Relaxed structures: P-43n Ag3PO4(110) on Fm-3m HfO2(110)

1 cell of Ag3PO4(110) on 3 of HfO2(110), with [001] along [1-1-2]; the film is strained by +3.1% and +3.1% in the plane and −5.2% along its normal. The learned potential PET-MAD placed the film on the substrate, for up to three pairs of terminations. DFT then relaxed up to 6 Å on each side of the interface, with the rest of the substrate held and the rest of the film rigid, and the same atoms of each slab alone.

The interface (36 Ag, 33 Hf, 114 O and 12 P atoms), relaxed in r2SCAN+rVV10:
195
Lattice="3.5624 5.0379 0 -7.1247 5.0379 0 0 0 56" pbc="T T F"
O -5.343 3.824 6.692
O -1.781 3.824 6.692
O 1.782 3.824 6.692
O -5.343 6.25 6.695
O -1.781 6.25 6.695
O 1.782 6.25 6.695
Hf -3.561 5.034 6.95
Hf 0.001 5.034 6.95
Hf -3.561 10.072 6.95
Hf -1.779 2.517 8.348
Hf -5.342 7.554 8.348
Hf -1.779 7.554 8.348
O 0.001 1.262 8.52
O -3.56 3.763 8.519
O 0.002 3.763 8.519
O -3.561 6.3 8.52
O 0.001 6.3 8.52
O -3.56 8.801 8.519
O -1.78 1.262 10.3
O -5.343 3.783 10.299
O -1.781 3.783 10.299
O 1.782 3.783 10.299
O -5.343 6.3 10.3
O -1.78 6.3 10.3
Hf -0.001 0 10.371
Hf -3.563 5.038 10.371
Hf -0.001 5.038 10.371
O 0 1.26 12.085
Hf -1.781 2.519 12.085
Hf 1.781 2.519 12.085
O -3.562 3.778 12.085
O 0 3.779 12.085
O -3.562 6.297 12.085
O 0 6.297 12.085
Hf -1.781 7.557 12.085
O -3.562 8.816 12.085
Hf 0 0 13.866
O -1.781 1.259 13.866
O -5.344 3.778 13.866
O -1.781 3.778 13.866
O 1.781 3.779 13.866
Hf -3.562 5.038 13.866
Hf 0 5.038 13.866
O -5.343 6.297 13.866
O -1.781 6.297 13.866
O 0 1.26 15.648
Hf -1.781 2.519 15.648
Hf 1.781 2.519 15.648
O -3.562 3.778 15.648
O 0 3.779 15.648
O -3.562 6.297 15.648
O 0 6.297 15.648
Hf -1.781 7.557 15.648
O -3.562 8.816 15.648
Hf 0 0 17.429
O -1.781 1.259 17.429
O -5.344 3.778 17.429
O -1.781 3.778 17.429
O 1.781 3.779 17.429
Hf -3.562 5.038 17.429
Hf 0 5.038 17.429
O -5.343 6.297 17.429
O -1.781 6.297 17.429
O 0 1.26 19.21
Hf -1.781 2.519 19.21
Hf 1.781 2.519 19.21
O -3.562 3.778 19.21
O 0 3.779 19.21
O -3.562 6.297 19.21
O 0 6.297 19.21
Hf -1.781 7.557 19.21
O -3.562 8.816 19.21
O -1.787 3.6 20.998
O 1.776 3.591 21.017
Hf -3.57 5.006 20.958
Hf -0.005 5.015 20.965
O -5.334 6.101 20.962
O -1.8 6.111 21.003
O 1.788 6.12 21.021
O -1.765 8.621 21.028
Hf -3.55 10.05 20.959
O 0.046 1.411 22.788
O -3.544 3.918 22.823
O -0.006 3.929 22.779
O -3.589 6.45 22.835
O -0.028 6.454 22.781
O -3.562 8.965 22.774
Hf -1.768 2.557 22.863
Hf 1.784 2.587 22.916
Hf -1.796 7.581 22.908
Hf -0.042 0.068 24.44
Hf -3.571 5.091 24.475
Hf 0.017 5.119 24.453
O 1.783 6.256 24.48
O -1.711 3.77 24.61
O 1.792 3.755 24.583
O -1.782 6.227 24.636
O -1.821 8.799 24.609
O -5.363 6.225 24.692
Ag -1.675 2.796 26.493
O -3.553 4.646 26.54
Ag -2.413 7.85 26.474
Ag 1.279 2.31 26.634
O 0.517 5.104 26.567
O 3.127 5.142 26.63
P 1.799 5.169 27.43
O -3.788 6.786 27.848
P -3.329 5.314 27.904
O -1.822 1.451 28.268
O -1.846 5.287 28.313
O 1.743 3.99 28.428
Ag -0.546 7.23 28.571
Ag -0.555 3.609 28.884
O -4.167 4.529 28.95
Ag -5.806 5.736 29.687
Ag -3.752 8.309 29.77
O -0.074 2.122 30.544
O -1.907 7.191 30.564
Ag 1.345 5.964 30.715
Ag -2.32 4.839 30.871
O -3.333 2.897 31.749
P 0.462 2.897 31.794
O 2.012 2.895 31.839
O -5.399 4.361 31.836
O -0.053 4.359 31.751
P -1.32 7.936 31.796
Ag 3.192 4.803 32.741
Ag -3.987 6.105 32.734
O -0.079 2.167 33.049
O -1.818 7.184 33.055
Ag -2.162 2.964 33.797
Ag -0.386 5.473 33.8
O -3.601 4.663 34.546
O 1.7 4.688 34.551
Ag 1.413 2.29 34.859
Ag -2.21 8.627 34.864
O 0.23 0.378 35.759
O -1.836 1.841 35.847
P -3.1 5.415 35.804
O -1.55 5.414 35.85
P 2.242 5.418 35.806
O -3.615 6.878 35.761
Ag -0.424 3.586 36.744
Ag -0.37 7.322 36.752
O -3.642 4.686 37.06
O 1.744 4.665 37.066
Ag -5.724 5.483 37.808
Ag -3.948 7.992 37.81
O -0.039 2.144 38.556
O -1.862 7.207 38.562
Ag -2.149 4.809 38.87
Ag 1.353 6.108 38.874
O -3.333 2.897 39.77
P 0.462 2.897 39.815
O -0.053 4.359 39.772
P -1.32 7.936 39.817
O 2.012 2.895 39.86
O -5.399 4.361 39.857
Ag 3.192 4.803 40.762
Ag -3.987 6.105 40.755
O -0.079 2.167 41.07
O -1.818 7.184 41.076
Ag -2.162 2.964 41.818
Ag -0.386 5.473 41.821
O -3.601 4.663 42.567
O 1.7 4.688 42.572
Ag 1.413 2.29 42.881
Ag -2.21 8.627 42.885
O 0.23 0.378 43.78
P -3.1 5.415 43.825
P 2.242 5.418 43.827
O -3.615 6.878 43.782
O -1.836 1.841 43.868
O -1.55 5.414 43.871
Ag -0.388 3.557 44.748
Ag -0.46 7.318 44.778
O -3.639 4.673 45.085
O 1.741 4.681 45.109
Ag -5.481 5.708 45.824
Ag -3.797 8.319 45.888
O 0.1 2.073 46.487
O -1.963 7.315 46.625
Ag -2.209 4.313 46.797
Ag 1.134 6.119 46.802
P 0.397 2.643 47.912
O -0.252 4.061 47.922
P -1.41 7.936 47.948
O -3.46 2.608 48.044
O -5.251 4.414 47.984
O 1.926 2.872 48.091
Ag 2.875 4.749 48.522
Ag -3.859 5.981 48.5
O -0.167 1.72 48.976
O -2.171 7.291 49.159
Ag -1.161 5.385 49.295

The strained slab of P-43n Ag3PO4(110) alone (36 Ag, 48 O and 12 P atoms), relaxed in r2SCAN+rVV10:
96
Lattice="3.5624 5.0379 0 -7.1247 5.0379 0 0 0 36" pbc="T T F"
Ag -1.486 3.263 6.526
O 1.501 4.168 6.766
O -3.784 4.294 6.857
Ag 1.027 2.165 7.233
Ag -2.168 8.348 7.281
O 0.048 0.299 7.525
O -3.666 6.74 7.632
O 1.381 6.524 7.718
P 2.086 5.149 7.783
O -1.684 5.213 7.915
P -3.242 5.276 7.915
Ag -0.332 7.085 8.979
Ag -0.479 3.774 9.112
O 1.887 4.586 9.236
O -3.77 4.835 9.318
Ag -3.736 8.108 9.848
Ag -5.723 5.69 9.855
O -0.058 2.147 10.675
O -1.854 7.187 10.686
Ag 1.381 6.058 11.004
Ag -2.227 4.808 11.068
O -3.333 2.881 11.909
O -0.053 4.343 11.911
P 0.462 2.881 11.954
O 2.012 2.88 11.999
O -5.399 4.345 11.996
P -1.32 7.921 11.956
Ag 3.192 4.788 12.901
Ag -3.987 6.089 12.894
O -0.079 2.151 13.209
O -1.818 7.168 13.215
Ag -2.162 2.948 13.957
Ag -0.386 5.457 13.96
O -3.601 4.647 14.706
O 1.7 4.672 14.711
Ag 1.414 2.274 15.02
Ag -2.21 8.611 15.024
O 0.23 0.362 15.92
O -3.615 6.862 15.922
O -1.836 1.826 16.007
P -3.1 5.4 15.964
O -1.55 5.399 16.01
P 2.242 5.402 15.966
Ag -0.424 3.57 16.905
Ag -0.37 7.307 16.912
O 1.744 4.649 17.226
O -3.642 4.67 17.22
Ag -5.724 5.467 17.968
Ag -3.948 7.976 17.97
O -0.039 2.128 18.716
O -1.862 7.191 18.722
Ag -2.149 4.793 19.03
Ag 1.353 6.092 19.034
O -3.333 2.881 19.93
O -0.053 4.343 19.932
P 0.462 2.881 19.975
O 2.012 2.88 20.02
O -5.399 4.345 20.018
P -1.32 7.921 19.977
Ag 3.192 4.788 20.922
Ag -3.987 6.089 20.915
O -0.079 2.151 21.23
O -1.818 7.168 21.236
Ag -2.162 2.948 21.979
Ag -0.386 5.457 21.981
O -3.601 4.647 22.727
O 1.7 4.672 22.732
Ag 1.414 2.274 23.041
Ag -2.21 8.611 23.045
O 0.23 0.362 23.941
O -3.615 6.862 23.943
O -1.836 1.826 24.028
P -3.1 5.4 23.986
O -1.55 5.399 24.031
P 2.242 5.402 23.988
Ag -0.388 3.541 24.908
Ag -0.46 7.302 24.938
O -3.639 4.657 25.245
O 1.741 4.665 25.27
Ag -5.481 5.692 25.984
Ag -3.797 8.303 26.048
O 0.1 2.058 26.647
O -1.963 7.3 26.785
Ag -2.209 4.297 26.958
Ag 1.134 6.103 26.962
P 0.397 2.627 28.072
O -0.252 4.045 28.082
O -5.251 4.398 28.145
P -1.41 7.92 28.108
O -3.46 2.592 28.204
O 1.926 2.857 28.251
Ag 2.875 4.734 28.682
Ag -3.859 5.966 28.66
O -0.167 1.704 29.136
O -2.171 7.275 29.319
Ag -1.161 5.369 29.456
